Relaxed structures from a DFT study of a Si dangling bond (backed by three N) near the interface of Si3N4 on the polar faces of GaN

They can include metastable forms and reference structures, such as a clean host or a free molecule. Learned potentials proposed many of the starting structures, and made any amorphous part.

A periodic cell (Ga150H41N292Si100, charge -1), relaxed in HSE06:
583
Lattice="11.0371 11.4701 0 -11.9201 11.4701 0 -0.2932 -0.2245 23.9293" pbc="T T T"
H -4.234 10.301 0.025
H 7.266 10.293 0.021
N -1.756 12.7 0.445
N 9.721 12.702 0.445
N 0.031 6.63 0.537
N -0.397 18.096 0.557
N -2.294 4.407 0.684
N -2.732 15.873 0.686
N 0.764 3.567 0.834
N 2.169 8.857 0.836
N -0.939 9.635 0.791
N -7.171 11.087 0.778
N 4.31 11.083 0.766
N -4.923 13.435 0.825
N 6.555 13.437 0.823
N -8.08 14.182 0.843
N 3.401 14.18 0.834
N 0.326 15.035 0.832
N -5.783 16.451 0.763
N 5.692 16.451 0.762
N 1.73 20.326 0.841
N -1.378 21.103 0.795
N 3.058 5.776 0.891
N -3.172 7.357 0.93
N -6.21 8.078 0.903
N 5.27 8.077 0.899
N -10.232 11.902 0.866
N 1.247 11.9 0.865
N 2.62 17.246 0.893
N -3.61 18.826 0.935
N -4.059 10.402 1.012
N 7.421 10.402 1.011
Ga -3.176 13.972 1.247
Ga 8.302 13.968 1.248
Ga -1.342 7.839 1.349
Ga -2.246 10.974 1.317
Ga 9.234 10.969 1.316
Ga 0.403 1.681 1.357
Ga -0.525 4.876 1.411
Ga 4.76 6.259 1.412
Ga 1.782 7.029 1.364
Ga 0.842 10.18 1.393
Ga -5.389 11.74 1.45
Ga 6.09 11.737 1.44
Ga 2.942 12.366 1.445
Ga -0.036 13.152 1.357
Ga -6.226 14.646 1.406
Ga 5.25 14.643 1.407
Ga -0.964 16.344 1.413
Ga 4.317 17.73 1.419
Ga 1.345 18.499 1.376
Ga -1.779 19.307 1.352
Ga 0.4 21.65 1.391
Ga 2.583 4.081 1.465
Ga -3.632 5.56 1.456
Ga -7.559 9.339 1.495
Ga 3.922 9.338 1.489
Ga -8.541 12.371 1.454
Ga 2.144 15.549 1.462
Ga -4.069 17.029 1.455
Ga -4.476 8.615 1.564
Ga 7.005 8.615 1.56
N 0.355 1.743 3.338
N -0.511 4.833 3.336
N -1.372 7.846 3.314
N -2.258 10.938 3.3
N 9.222 10.938 3.301
N -0.086 13.212 3.338
N -3.12 13.975 3.272
N 8.358 13.976 3.271
N -0.95 16.301 3.338
N -1.812 19.315 3.318
N 2.57 3.999 3.41
N -3.602 5.549 3.379
N 4.818 6.316 3.386
N 1.691 7.09 3.353
N -7.567 9.364 3.416
N 3.911 9.363 3.411
N 0.814 10.121 3.367
N -5.386 11.664 3.405
N 6.093 11.664 3.399
N -8.442 12.417 3.407
N 3.037 12.416 3.401
N -6.266 14.732 3.371
N 5.212 14.732 3.37
N 2.13 15.469 3.408
N -4.042 17.019 3.38
N 4.378 17.787 3.39
N 1.253 18.56 3.362
N 0.374 21.591 3.367
N -4.474 8.612 3.468
N 7.005 8.612 3.466
Ga 0.802 3.509 3.996
Ga -2.266 4.267 3.98
Ga 3.026 5.806 3.975
Ga -0.052 6.601 4.016
Ga -3.126 7.333 4.018
Ga 2.124 8.861 4.02
Ga -0.948 9.646 3.977
Ga -4.021 10.428 4.009
Ga 7.457 10.427 4.005
Ga -10.237 11.921 3.982
Ga 1.243 11.922 3.98
Ga -1.827 12.707 3.991
Ga 9.651 12.707 3.991
Ga -4.906 13.467 3.953
Ga 6.572 13.465 3.951
Ga -8.017 14.204 4.027
Ga 3.461 14.202 4.026
Ga 0.362 14.979 3.997
Ga -2.706 15.737 3.98
Ga -5.815 16.5 4.019
Ga 5.663 16.499 4.021
Ga 2.585 17.274 3.98
Ga -0.492 18.069 4.018
Ga -3.567 18.803 4.016
Ga 1.682 20.332 4.025
Ga -1.389 21.116 3.977
Ga -6.248 8.083 4.06
Ga 5.231 8.083 4.056
Ga -7.133 11.157 4.058
Ga 4.346 11.156 4.053
N -2.264 4.274 5.933
N 3.022 5.804 5.944
N -0.951 9.645 5.937
N -4.912 13.456 5.929
N 6.566 13.456 5.928
N -2.704 15.744 5.934
N 2.582 17.273 5.948
N -1.392 21.116 5.938
N -1.386 1.222 5.957
N 0.808 3.51 5.953
N -0.067 6.581 5.963
N -3.136 7.342 5.96
N -6.251 8.094 5.995
N 5.227 8.094 5.991
N -9.348 8.874 5.974
N 2.131 8.873 5.969
N -4.024 10.412 5.962
N 7.454 10.413 5.959
N -7.135 11.158 6.002
N 4.344 11.158 5.998
N -10.232 11.926 5.959
N 1.247 11.926 5.957
N -1.827 12.692 5.957
N -8.018 14.211 5.979
N 3.461 14.211 5.978
N 0.368 14.98 5.954
N -5.804 16.502 5.962
N 5.674 16.501 5.964
N -0.507 18.051 5.965
N -3.576 18.813 5.959
Ga 0.38 1.73 6.621
Ga -2.717 2.491 6.583
Ga 2.577 4.023 6.597
Ga -0.5 4.787 6.59
Ga -3.594 5.551 6.565
Ga 4.784 6.298 6.597
Ga 1.713 7.083 6.591
Ga -1.376 7.876 6.602
Ga -4.475 8.624 6.579
Ga 7.004 8.624 6.576
Ga -7.584 9.37 6.615
Ga 3.895 9.37 6.61
Ga -10.67 10.15 6.619
Ga 0.809 10.15 6.617
Ga -2.263 10.91 6.611
Ga 9.215 10.91 6.61
Ga -5.36 11.679 6.599
Ga 6.119 11.678 6.597
Ga -8.474 12.434 6.621
Ga 3.005 12.434 6.62
Ga -0.061 13.2 6.621
Ga -3.158 13.962 6.584
Ga -6.246 14.712 6.59
Ga 5.232 14.711 6.591
Ga 2.136 15.492 6.599
Ga -0.94 16.257 6.591
Ga -4.036 17.021 6.563
Ga 4.342 17.767 6.601
Ga 1.271 18.553 6.594
Ga -1.817 19.346 6.602
N -2.722 2.497 8.537
N -0.488 4.79 8.542
N -3.6 5.564 8.503
N -6.692 6.287 8.549
N 4.787 6.287 8.544
N 1.715 7.087 8.534
N -4.484 8.626 8.523
N 6.995 8.627 8.52
N 3.891 9.356 8.549
N -3.163 13.966 8.537
N -6.254 14.706 8.541
N 5.224 14.706 8.543
N -0.929 16.259 8.543
N -4.041 17.034 8.5
N 1.275 18.556 8.537
N 0.387 1.727 8.594
N 2.576 4.018 8.556
N -1.372 7.903 8.552
N -7.588 9.355 8.554
N -10.664 10.146 8.591
N 0.814 10.146 8.588
N -2.266 10.908 8.572
N 9.213 10.908 8.571
N -5.373 11.664 8.562
N 6.106 11.665 8.559
N -8.475 12.435 8.576
N 3.003 12.435 8.575
N -0.054 13.198 8.594
N 2.135 15.488 8.558
N -1.812 19.373 8.551
Ga -2.275 4.299 9.129
Ga -0.055 6.6 9.139
Ga -3.146 7.353 9.123
Ga -6.246 8.08 9.144
Ga 5.233 8.081 9.139
Ga -2.716 15.77 9.129
Ga -0.497 18.069 9.141
Ga -3.587 18.823 9.12
Ga -1.394 1.226 9.193
Ga 0.833 3.513 9.238
Ga -5.352 5.015 9.16
Ga 3.013 5.799 9.198
Ga -9.347 8.857 9.223
Ga 2.132 8.858 9.22
Ga -4.037 10.397 9.192
Ga 7.441 10.397 9.19
Ga -7.16 11.14 9.179
Ga 4.318 11.14 9.176
Ga -1.835 12.697 9.194
Ga -4.929 13.449 9.188
Ga 6.55 13.449 9.188
Ga -8.024 14.22 9.214
Ga 3.454 14.219 9.217
Ga 0.391 14.984 9.241
Ga -5.793 16.486 9.157
Ga 2.57 17.268 9.203
Ga -0.934 9.678 9.285
Ga -10.215 11.91 9.28
Ga 1.263 11.91 9.278
Ga -1.376 21.148 9.286
N -3.137 7.374 11.037
N -3.577 18.845 11.033
N -1.418 1.241 11.133
N -2.28 4.338 11.053
N -5.338 4.981 11.111
N 3.003 5.802 11.143
N -0.062 6.633 11.058
N -6.235 8.042 11.08
N 5.244 8.043 11.073
N -7.2 11.088 11.114
N 4.279 11.089 11.111
N -1.859 12.711 11.133
N -2.722 15.809 11.051
N -5.78 16.452 11.107
N 2.562 17.271 11.149
N -0.502 18.101 11.059
N 0.827 3.527 11.233
N -9.336 8.83 11.181
N 2.143 8.832 11.176
N -4.052 10.392 11.162
N 7.426 10.393 11.159
N -4.929 13.431 11.155
N 6.55 13.432 11.155
N -8.025 14.225 11.168
N 3.452 14.226 11.172
N 0.385 14.998 11.236
N -0.928 9.74 11.317
N -10.205 11.893 11.257
N 1.271 11.893 11.254
N -1.369 21.21 11.317
Ga -2.706 2.562 11.699
Ga -0.518 4.865 11.654
Ga -3.608 5.62 11.718
Ga -6.683 6.246 11.711
Ga 4.797 6.249 11.707
Ga -1.39 7.894 11.733
Ga -4.483 8.582 11.708
Ga 6.996 8.582 11.703
Ga 3.93 9.278 11.748
Ga -5.446 11.628 11.721
Ga 6.032 11.628 11.719
Ga -3.148 14.034 11.698
Ga -0.962 16.336 11.659
Ga -4.049 17.092 11.717
Ga -1.831 19.362 11.734
Ga 0.352 1.709 11.843
Ga 1.673 7.051 11.816
Ga -7.551 9.277 11.752
Ga -0.09 13.18 11.844
Ga -6.256 14.686 11.777
Ga 5.222 14.684 11.78
Ga 1.229 18.52 11.823
Ga 2.604 4.051 11.921
Ga -2.354 11.001 11.868
Ga 9.124 10.999 11.867
Ga -8.434 12.43 11.86
Ga 3.043 12.428 11.861
Ga 2.16 15.521 11.929
Ga -10.553 10.102 12.011
Ga 0.927 10.103 12.008
H 0.213 1.513 13.385
H -8.194 12.577 13.441
H 3.269 12.571 13.441
H -0.227 12.986 13.387
N -2.529 2.947 13.549
N -2.975 14.419 13.546
N -0.681 5.195 13.586
N -3.394 5.767 13.632
N -6.466 6.088 13.606
N 5.01 6.094 13.601
N -1.49 7.81 13.629
N -4.501 8.266 13.595
N 6.979 8.269 13.587
N -5.814 11.486 13.555
N 5.666 11.492 13.552
N -1.127 16.664 13.591
N -3.837 17.241 13.627
N -1.928 19.279 13.626
N 1.393 7.133 13.735
N -7.426 8.67 13.743
N 4.055 8.676 13.733
N 0.95 18.598 13.744
N 2.945 4.272 13.796
N 2.498 15.747 13.807
N -2.896 11.469 13.939
N 8.584 11.465 13.936
N -6.347 14.598 13.872
N 5.129 14.597 13.878
H -0.016 4.531 14.011
N -9.917 9.812 13.961
N 1.561 9.815 13.957
H -0.463 16.001 14.017
Si -2.321 4.567 14.079
H -7.219 9.602 14.13
H 4.262 9.606 14.125
H -5.379 14.854 14.093
H 6.097 14.856 14.096
Si -2.77 16.04 14.082
Si -3.083 7.408 14.153
Si -5.989 7.598 14.197
Si 5.493 7.603 14.196
Si -3.523 18.883 14.153
Si -0.223 6.834 14.264
Si -0.669 18.302 14.277
Si -7.375 16.115 14.36
Si 4.1 16.111 14.367
H 0.451 2.644 14.466
Si 2.381 8.339 14.478
H -2.157 10.977 14.491
H 9.321 10.97 14.489
H 0.008 14.125 14.473
Si 1.934 19.804 14.486
Si -4.519 11.184 14.627
Si 6.959 11.176 14.624
Si -6.31 12.81 14.594
Si 5.176 12.808 14.599
Si -3.079 13.191 14.716
Si 8.403 13.182 14.714
N 0.553 3.392 15.153
N 0.106 14.869 15.164
Si 2.175 3.903 15.269
Si -10.582 10.594 15.26
Si 0.9 10.598 15.257
N -4.657 12.847 15.29
N 6.827 12.844 15.29
Si 1.726 15.383 15.284
N -10.394 12.27 15.514
N 1.087 12.274 15.511
N -2.27 4.32 15.744
N -0.801 10.649 15.679
N -2.726 15.784 15.743
N -1.246 22.117 15.679
N -8.551 14.207 15.845
N -3.45 19.33 15.846
N -1.371 1.833 15.907
N -5.789 7.647 15.906
N 5.691 7.649 15.9
N -3.015 7.854 15.858
N -4.892 10.175 15.928
N 6.582 10.167 15.917
N -7.26 11.934 15.905
N 4.225 11.941 15.909
N -1.814 13.304 15.905
N 2.923 14.215 15.852
N -0.398 6.783 16.011
N -0.843 18.252 16.021
N -7.236 16.302 16.085
N 4.248 16.305 16.095
Si -0.861 3.455 16.173
N -8.676 8.038 16.171
N 2.806 8.046 16.159
Si -1.314 14.931 16.181
Si -0.095 0.8 16.288
Si -0.534 12.277 16.283
Si -8.895 12.648 16.285
Si 2.587 12.65 16.284
H -2.43 5.106 16.358
N 1.935 5.248 16.393
Si -4.445 8.588 16.439
Si 7.043 8.577 16.447
H -2.931 16.547 16.376
N 1.491 16.721 16.419
Si -1.675 7.583 16.899
Si -7.106 7.927 16.903
Si 4.379 7.917 16.899
N -10.194 10.02 16.895
N 1.291 10.025 16.895
Si -6.208 10.866 16.924
Si 5.285 10.859 16.925
Si -2.137 19.034 16.917
Si -7.389 14.815 16.986
Si 4.087 14.813 16.99
H -5.508 13.526 17.073
H 5.972 13.526 17.071
Si 3.425 5.392 17.2
Si 0.486 5.748 17.151
Si 2.988 16.864 17.214
Si 0.025 17.215 17.172
Si -0.36 10.201 17.3
Si -0.811 21.66 17.301
N -7.237 9.576 17.524
N 4.248 9.572 17.517
N -0.413 4.212 17.612
Si -8.974 9.158 17.604
Si 2.517 9.157 17.593
N -0.872 15.681 17.62
N -6.242 13.82 17.72
N 5.245 13.83 17.721
H -4.667 6.05 17.847
N -1.177 8.916 17.934
N -9.327 12.824 17.93
N 2.153 12.826 17.928
N -1.623 20.382 17.942
N -0.14 0.312 18.004
N -0.584 11.789 18.003
N -2.078 6.432 18.091
N 4.006 6.703 18.093
N 7.123 8.815 18.138
N -2.565 17.9 18.099
N 3.618 18.169 18.103
N 3.491 4.001 18.2
N -4.397 8.769 18.152
N -5.078 11.59 18.177
N 6.412 11.597 18.18
N 3.056 15.473 18.212
H -9.88 12.086 18.337
H 1.616 12.081 18.343
N 0.601 6.747 18.579
N 0.129 18.203 18.607
H -3.221 13.608 18.724
H 8.297 13.612 18.705
Si -4.181 17.507 18.702
Si -3.546 5.993 18.801
Si -4.11 10.363 18.878
Si 7.372 10.363 18.896
Si -9.24 14.197 18.945
Si 2.236 14.195 18.947
Si -1.929 15.385 19.043
N -1.819 2.209 19.125
Si -1.412 3.89 19.055
N -2.29 13.683 19.119
Si 5.464 12.744 19.153
Si -6.016 12.757 19.16
N -3.119 4.429 19.345
N -9.376 8.839 19.333
N 2.109 8.841 19.325
N -3.61 15.91 19.293
Si -1.107 0.681 19.425
Si -0.907 6.514 19.375
Si -1.561 12.167 19.415
Si -1.417 17.972 19.372
N -2.499 10.675 19.494
N 8.986 10.68 19.514
Si 6.55 8.021 19.649
Si -1.366 9.301 19.636
Si -1.81 20.765 19.645
Si -4.978 8.124 19.717
Si 4.296 6.274 19.801
Si 3.82 17.749 19.825
Si 1.613 7.258 19.924
Si 1.134 18.73 19.941
N 1.307 3.03 19.971
N -6.935 11.402 19.958
N 4.556 11.395 19.953
N 0.865 14.496 19.97
N -0.541 4.979 20.076
N -8.099 13.76 20.126
N 3.382 13.751 20.122
N -1.025 16.438 20.082
N -3.98 6.861 20.249
N 4.915 7.908 20.234
N -6.508 16.366 20.196
N 4.981 16.375 20.183
N 2.564 5.853 20.266
N -1.582 7.776 20.315
N -6.584 7.927 20.269
N 6.657 9.701 20.315
N -4.835 9.752 20.317
N 2.111 17.333 20.263
N -2.002 19.251 20.338
Si -4.37 4.049 20.438
N -5.517 13.956 20.37
N 5.96 13.954 20.363
Si -4.812 15.55 20.419
N -4.38 18.312 20.362
N -9.774 11.789 20.507
N 1.708 11.782 20.504
Si 1.139 4.662 20.61
N -0.018 9.888 20.583
Si -9.759 10.06 20.574
Si 1.733 10.054 20.57
Si 0.653 16.124 20.598
N -0.461 21.367 20.586
Si -6.694 9.74 20.8
Si 4.832 9.698 20.782
Si -8.142 12.199 20.803
Si 3.346 12.184 20.797
Si -7.014 14.825 20.77
Si 4.456 14.83 20.756
Si 0.698 13.066 21.049
N -0.479 0.941 21.143
Si 1.139 1.601 21.055
H -0.372 10.706 21.091
N -0.925 12.404 21.134
H -0.818 22.174 21.108
Si -2.785 7.374 21.467
N 0.696 7.358 21.541
H 0.154 8.22 21.49
Si -3.207 18.862 21.501
H -0.294 19.686 21.52
N 0.268 18.838 21.576
N -8.333 9.886 21.667
N 3.161 9.874 21.653
Si -4.212 10.091 21.914
Si 7.289 10.078 21.902
N -3.545 11.747 22.149
N 7.931 11.758 22.137
N -4.114 4.304 22.176
N -4.55 15.771 22.175
N 0.776 4.828 22.321
N -3.276 8.741 22.324
N 0.336 16.292 22.317
N -1.933 6.027 22.36
N 8.276 8.787 22.367
N -5.943 10.145 22.401
N 5.552 10.13 22.397
H -4.352 12.301 22.449
H 7.12 12.303 22.442
N -7.394 15.092 22.429
N 4.08 15.094 22.416
N -2.352 17.5 22.396
Si -1.672 1.256 22.497
N 1.681 2.301 22.542
N -1.356 3.033 22.527
N -7.845 12.403 22.48
N 3.642 12.395 22.474
Si -2.107 12.728 22.499
N 1.238 13.761 22.539
N -1.793 14.497 22.531
H -5.995 6.113 22.568
H 5.483 6.116 22.572
Si -0.165 6.233 22.635
Si -0.597 17.7 22.653
Si -2.507 4.396 22.836
Si -2.944 15.873 22.833
Si 4.072 10.81 22.937
Si -6.123 16.19 22.934
Si 5.344 16.186 22.939
Si 0.381 3.351 23.039
Si -7.422 10.824 22.954
Si -8.488 13.872 23.049
Si 2.99 13.862 23.04
Si -0.058 14.817 23.037
H 1.931 8.635 23.746
H -1.302 9.395 23.702
H -1.77 20.855 23.706
H -6.463 7.908 23.815
H 5.02 7.908 23.811
H 1.488 20.096 23.75
H -3.515 7.292 23.85
H -3.948 18.761 23.855
